Relaxed surfaces of Fe14CoGa (Cmmm)

Miller indices refer to the conventional cell with roughly a = 5.7 Å, b = 8.1 Å, c = 8.1 Å. A slab's termination, or an adsorbate's site, needn't be the most stable one. Unless it was free, the lattice is the bulk crystal's, which may come from another functional.

A (001) slab (2 Co, 28 Fe and 2 Ga atoms, net moment 78.4 μB), relaxed in r2SCAN with the first 16 atoms held:
32
Lattice="4.9666 0 0 -1.6005 4.7016 0 0 0 28.2651" pbc="T T F"
Fe 0.866 1.21 11.097
Fe 3.346 1.16 11.11
Fe 0.02 3.541 11.11
Fe 2.5 3.492 11.097
Ga 0 0 13.125
Fe 2.483 0 13.125
Fe -0.8 2.351 13.125
Co 1.683 2.351 13.125
Fe 3.346 1.16 15.14
Fe 0.02 3.541 15.14
Fe 0.866 1.21 15.153
Fe 2.5 3.492 15.153
Fe 0 0 17.16
Fe 2.483 0 17.16
Fe -0.8 2.351 17.16
Fe 1.683 2.351 17.16
Fe 0.846 1.182 7.096
Fe 3.329 1.172 7.098
Fe 0.037 3.529 7.098
Fe 2.52 3.52 7.096
Fe 0 0 9.079
Fe 2.483 0 9.089
Fe -0.8 2.351 9.089
Fe 1.683 2.351 9.064
Fe 0.86 1.201 19.193
Fe 3.352 1.156 19.168
Fe 0.014 3.545 19.168
Fe 2.507 3.501 19.193
Fe 2.483 0 21.101
Fe -0.8 2.351 21.101
Co 1.683 2.351 21.131
Ga 0 0 21.396

A (111) slab (3 Co, 42 Fe and 3 Ga atoms, net moment 118.5 μB), relaxed in r2SCAN with the first 16 atoms held:
48
Lattice="4.9666 0 0 1.6005 9.3397 0 0 0 24.3551" pbc="T T F"
Fe 3.346 1.161 11.145
Fe 4.101 5.848 11.132
Fe 0.866 1.125 11.181
Fe 2.483 3.486 11.157
Ga 4.967 3.486 11.157
Fe 1.62 5.812 11.169
Fe 3.284 8.156 11.157
Fe 5.767 8.156 11.157
Co 1.683 2.303 13.188
Fe 4.166 2.303 13.188
Fe 0.866 4.63 13.223
Fe 3.346 4.644 13.173
Fe 2.483 6.973 13.188
Fe 4.967 6.973 13.188
Fe 1.62 9.302 13.202
Fe 4.101 9.316 13.153
Ga 1.56 5.874 6.796
Fe 3.275 1.181 7.1
Fe 4.99 3.544 7.086
Fe 3.176 8.164 7.108
Fe 0.802 1.179 7.154
Fe 2.529 3.544 7.2
Fe 4.046 5.831 7.203
Fe 5.626 8.194 7.16
Fe 1.636 2.334 9.144
Fe 4.121 2.34 9.082
Fe 0.849 4.688 9.089
Fe 2.429 6.966 9.122
Fe 4.919 7.007 9.129
Fe 4.065 9.339 9.122
Fe 6.555 9.329 9.126
Co 3.32 4.66 9.164
Fe 0.882 1.132 15.216
Ga 3.362 1.106 15.238
Fe 4.981 3.438 15.236
Fe 2.504 3.476 15.203
Fe 1.684 5.803 15.234
Fe 4.163 5.793 15.212
Fe 3.352 8.147 15.209
Fe 5.827 8.1 15.235
Co 1.629 9.296 17.119
Fe 1.749 2.28 17.188
Fe 0.865 4.582 17.208
Fe 3.36 4.639 17.23
Fe 4.973 6.917 17.238
Fe 2.509 7.025 17.207
Fe 4.244 2.284 17.314
Fe 4.1 9.237 17.301

A (010) slab (3 Co, 42 Fe and 3 Ga atoms, net moment 118.5 μB), relaxed in r2SCAN with the first 16 atoms held:
48
Lattice="5.7823 0 0 0 8.07 0 0 0 24.262" pbc="T T F"
Fe 0 0 11.108
Fe 2.891 0 11.108
Fe 1.404 2.007 11.108
Fe 4.379 2.007 11.108
Co 0 4.035 11.108
Ga 2.891 4.035 11.108
Fe 1.404 6.063 11.108
Fe 4.379 6.063 11.108
Fe 1.446 0 13.127
Fe 4.337 0 13.127
Fe 2.891 2.02 13.101
Fe 1.446 4.035 13.127
Fe 4.337 4.035 13.127
Fe 2.891 6.05 13.101
Fe 0 2.02 13.154
Fe 0 6.05 13.154
Ga 0 4.035 6.831
Fe 0 0 7.069
Fe 2.891 0 7.095
Fe 1.487 2.007 7.139
Fe 4.295 2.007 7.139
Co 2.891 4.035 7.134
Fe 1.487 6.063 7.139
Fe 4.295 6.063 7.139
Fe 1.445 0 9.089
Fe 4.337 0 9.089
Fe 0 2.015 9.069
Fe 2.891 2.014 9.129
Fe 1.43 4.035 9.052
Fe 4.352 4.035 9.052
Fe 0 6.055 9.069
Fe 2.891 6.056 9.129
Fe 0 0 15.136
Fe 2.891 0 15.149
Co 2.891 4.035 15.148
Fe 1.48 2.013 15.152
Fe 4.303 2.013 15.152
Ga 0 4.035 15.168
Fe 1.48 6.057 15.152
Fe 4.303 6.057 15.152
Fe 1.407 0 17.123
Fe 4.375 0 17.123
Fe 0 2.041 17.105
Fe 0 6.029 17.105
Fe 2.891 1.983 17.169
Fe 1.524 4.035 17.172
Fe 4.259 4.035 17.172
Fe 2.891 6.087 17.169

A (110) slab (3 Co, 42 Fe and 3 Ga atoms, net moment 119.1 μB), relaxed in r2SCAN with the first 16 atoms held:
48
Lattice="4.9666 0 0 0 8.07 0 0 0 27.0847" pbc="T T F"
Fe 0.883 0 11.772
Fe 3.366 0 11.772
Fe 0.883 4.035 11.772
Ga 3.366 4.035 11.772
Fe 1.746 2.02 12.932
Fe 1.746 6.05 12.932
Fe 4.232 2.007 12.981
Fe 4.232 6.063 12.981
Fe 0.082 0 14.122
Fe 2.566 0 14.122
Co 0.082 4.035 14.122
Fe 2.566 4.035 14.122
Fe 0.9 2.007 15.264
Fe 3.386 2.02 15.313
Fe 0.9 6.063 15.264
Fe 3.386 6.05 15.313
Ga 4.819 4.035 6.982
Fe 2.33 0 7.14
Fe 4.819 0 7.139
Fe 2.32 4.035 7.227
Fe 0.923 2.026 8.207
Fe 3.397 2.013 8.19
Fe 0.923 6.044 8.207
Fe 3.397 6.057 8.19
Fe 1.676 0 9.421
Fe 4.163 0 9.42
Fe 4.189 4.035 9.413
Co 1.702 4.035 9.459
Fe 0.03 2.024 10.609
Fe 2.507 2.005 10.567
Fe 0.03 6.046 10.609
Fe 2.507 6.065 10.567
Fe 1.767 0 16.465
Fe 4.25 0 16.471
Ga 1.754 4.035 16.497
Fe 4.243 4.035 16.469
Fe 0.149 2.023 17.632
Fe 0.149 6.047 17.632
Fe 2.639 1.998 17.67
Fe 2.639 6.072 17.67
Co 3.43 4.035 18.803
Fe 0.919 0 18.853
Fe 3.412 0 18.902
Fe 0.942 4.035 18.91
Fe 1.929 1.976 19.938
Fe 4.417 2.079 19.887
Fe 4.417 5.991 19.887
Fe 1.929 6.094 19.938
